Relaxed structures: Cc Cu2SiS3(010) on Fm-3m LiI(110)

2 cells of Cu2SiS3(010) on 3 of LiI(110), with [101] along [1-1-2]; the film is strained by +1.6% and −0.5% in the plane and −0.5% along its normal. The learned potential PET-MAD placed the film on the substrate, for up to three pairs of terminations. DFT then relaxed up to 6 Å on each side of the interface, with the rest of the substrate held and the rest of the film rigid, and the same atoms of each slab alone.

The interface (32 Cu, 27 I, 27 Li, 48 S and 16 Si atoms), relaxed in r2SCAN+rVV10:
150
Lattice="4.2215 5.9701 0 -8.443 5.9701 0 0 0 53.76" pbc="T T F"
I -4.214 2.985 6.647
I 0.007 2.985 6.647
I -4.214 8.955 6.647
Li 0.002 0.009 7.074
Li -4.22 5.979 7.074
Li 0.002 5.98 7.074
Li -2.101 2.995 8.571
Li -6.322 8.965 8.571
Li -2.101 8.965 8.571
I -6.33 5.973 8.856
I -2.108 5.973 8.856
I 2.113 5.973 8.856
I -0.002 2.979 10.9
I -4.223 8.949 10.9
I -0.002 8.949 10.9
Li 0.001 0.003 10.987
Li -4.221 5.973 10.987
Li 0.001 5.973 10.987
Li -2.111 2.985 12.985
Li 2.111 2.985 12.985
I -6.332 5.97 12.985
I -2.111 5.97 12.985
I 2.111 5.97 12.985
Li -2.111 8.955 12.985
Li 0 0 15.096
I -4.221 2.985 15.096
I 0 2.985 15.096
Li -4.221 5.97 15.096
Li 0 5.97 15.096
I -4.221 8.955 15.096
Li -2.111 2.985 17.207
Li 2.111 2.985 17.207
I -6.332 5.97 17.207
I -2.111 5.97 17.207
I 2.111 5.97 17.207
Li -2.111 8.955 17.207
I -4.183 2.992 19.24
I -0.004 2.986 19.204
Li -8.428 5.963 19.36
Li -4.255 5.956 19.352
Li -0.015 5.988 19.352
I -4.217 8.959 19.405
Li 1.96 2.927 21.194
I 2.111 6.05 21.332
Li -1.839 8.88 21.263
Li -2.034 3.054 21.419
I -2.187 6 21.39
I -6.261 5.885 21.459
Li -0.084 5.836 23.123
I 0.197 3.117 23.287
I 0.036 8.692 23.608
Li -5.668 5.178 24.138
Li -1.646 1.474 24.286
I -4.296 10.838 24.594
S 1.023 4.985 26.446
S -3.177 7.798 26.377
S -5.242 5.027 26.536
S -1.167 1.752 26.643
Si 3.006 5.603 26.804
Cu 0.694 2.903 27.133
Cu -1.413 8.898 27.17
Si -3.537 5.971 27.301
Cu -4.232 8.357 28.316
S -2.128 4.872 28.36
Cu -6.447 5.481 28.443
Cu 0.057 5.549 28.407
S -4.349 10.707 28.393
Cu -2.174 2.578 28.51
S -6.452 7.794 28.613
S -0.102 7.838 28.632
Cu -3.21 5.55 30.242
Si 1.104 2.691 30.319
S -5.356 4.793 30.341
S 0.978 4.784 30.343
Cu 3.124 5.546 30.279
Si -1.004 8.668 30.331
S -1.002 1.883 30.398
S -3.104 7.871 30.405
S -6.277 7.854 32.091
S 0.055 7.854 32.091
Si -2.071 2.69 32.183
S -2.193 4.783 32.178
Cu -6.378 5.541 32.214
Cu -0.046 5.541 32.214
Si -4.182 8.66 32.183
S -4.304 10.753 32.178
S -1.159 1.862 33.881
S -3.27 7.832 33.881
Cu 0.996 2.563 33.953
Cu -1.115 8.533 33.953
S -5.381 4.847 34.128
S 0.951 4.847 34.128
Cu -3.226 5.548 34.056
Cu 3.106 5.548 34.056
Cu -2.156 2.556 35.795
Si -6.293 5.675 35.826
Si 0.039 5.675 35.826
S -6.415 7.768 35.831
S -0.083 7.768 35.831
Cu -4.267 8.526 35.795
S -2.056 4.869 35.918
S -4.167 10.839 35.918
S -5.222 4.869 37.594
S 1.11 4.869 37.594
S -1.138 1.798 37.681
Cu 1.01 2.556 37.717
Si -3.127 5.675 37.686
Si 3.206 5.675 37.686
S -3.249 7.768 37.681
Cu -1.101 8.526 37.717
S -2.215 4.847 39.384
S -4.325 10.817 39.384
Cu -6.392 5.548 39.456
Cu -0.059 5.548 39.456
Cu -2.171 2.563 39.559
S -6.437 7.832 39.631
S -0.105 7.832 39.631
Cu -4.282 8.533 39.559
Si 1.095 2.69 41.329
S -5.359 4.783 41.334
S 0.973 4.783 41.334
Cu -3.212 5.541 41.297
Cu 3.12 5.541 41.297
Si -1.016 8.66 41.329
S -1.001 1.884 41.42
S -3.111 7.854 41.42
S -6.276 7.863 43.106
S 0.057 7.863 43.106
Si -2.061 2.681 43.206
S -2.182 4.778 43.166
Si -4.171 8.652 43.206
S -4.293 10.748 43.166
Cu -6.362 5.546 43.261
Cu -0.03 5.546 43.261
S -1.131 1.852 44.883
S -3.242 7.822 44.883
Cu 1.067 2.541 45.056
Cu -1.044 8.511 45.056
S -5.317 4.871 45.161
S 1.016 4.871 45.161
Cu -3.055 5.513 45.162
Cu 3.277 5.513 45.162
Cu -2.536 2.888 46.269
Si -6.753 5.841 46.325
Si -0.421 5.841 46.325
Cu -4.647 8.858 46.269
S -6.45 7.763 47.018
S -0.118 7.763 47.018
S -2.071 4.896 47.13
S -4.182 10.866 47.13

The strained slab of Cc Cu2SiS3(010) alone (32 Cu, 48 S and 16 Si atoms), relaxed in r2SCAN+rVV10:
96
Lattice="4.2215 5.9701 0 -8.443 5.9701 0 0 0 34.56" pbc="T T F"
S 1.048 4.834 6.895
S -5.241 4.932 6.947
S -3.28 7.799 7.03
S -1.25 1.766 7.05
Cu 0.58 2.824 7.743
Si 2.662 5.81 7.773
Si -3.583 5.88 7.762
Cu -1.468 8.878 7.753
S -2.109 4.908 8.889
Cu -6.274 5.519 8.894
Cu 0.184 5.57 8.855
S -4.287 10.813 8.884
Cu -2.124 2.607 9
Cu -4.263 8.488 8.974
S -6.45 7.814 9.174
S -0.082 7.851 9.177
Cu -3.209 5.531 10.78
Cu 3.12 5.539 10.789
S -1.013 1.895 10.949
Si 1.092 2.684 10.868
S -5.363 4.786 10.884
S 0.966 4.782 10.89
Si -1.016 8.659 10.87
S -3.122 7.866 10.95
S -6.292 7.855 12.636
S 0.04 7.855 12.636
Si -2.086 2.691 12.728
S -2.208 4.784 12.723
Si -4.197 8.661 12.728
S -4.319 10.754 12.723
Cu -6.393 5.542 12.759
Cu -0.061 5.542 12.759
S -1.174 1.863 14.426
S -3.285 7.833 14.426
Cu 0.981 2.564 14.498
Cu -1.13 8.534 14.498
Cu -3.241 5.549 14.601
Cu 3.091 5.549 14.601
S -5.396 4.848 14.673
S 0.936 4.848 14.673
Cu -2.171 2.557 16.34
Cu -4.282 8.527 16.34
Si -6.308 5.676 16.371
Si 0.024 5.676 16.371
S -6.43 7.769 16.376
S -0.098 7.769 16.376
S -2.071 4.87 16.463
S -4.182 10.84 16.463
S -5.237 4.87 18.139
S 1.095 4.87 18.139
S -1.153 1.799 18.226
Si -3.141 5.676 18.231
Si 3.191 5.676 18.231
S -3.264 7.769 18.226
Cu 0.995 2.557 18.262
Cu -1.116 8.527 18.262
S -2.23 4.848 19.929
S -4.34 10.818 19.929
Cu -6.407 5.549 20.001
Cu -0.074 5.549 20.001
Cu -2.186 2.564 20.104
Cu -4.297 8.534 20.104
S -6.452 7.833 20.176
S -0.119 7.833 20.176
Cu -3.227 5.542 21.842
Cu 3.105 5.542 21.842
Si 1.08 2.691 21.874
S -5.374 4.784 21.879
S 0.958 4.784 21.879
Si -1.031 8.661 21.874
S -1.016 1.885 21.965
S -3.126 7.855 21.965
S -2.197 4.78 23.711
S -6.29 7.864 23.651
S 0.042 7.864 23.651
S -4.308 10.75 23.711
Si -2.076 2.683 23.751
Cu -6.377 5.547 23.806
Cu -0.044 5.547 23.806
Si -4.186 8.653 23.751
S -1.146 1.853 25.428
S -3.256 7.824 25.428
Cu 1.052 2.542 25.602
Cu -1.059 8.512 25.602
S -5.332 4.872 25.706
S 1.001 4.872 25.706
Cu -3.07 5.514 25.707
Cu 3.262 5.514 25.707
Cu -2.551 2.89 26.814
Cu -4.662 8.86 26.814
Si -6.768 5.842 26.87
Si -0.435 5.842 26.87
S -6.465 7.764 27.563
S -0.133 7.764 27.563
S -2.086 4.897 27.675
S -4.197 10.867 27.675
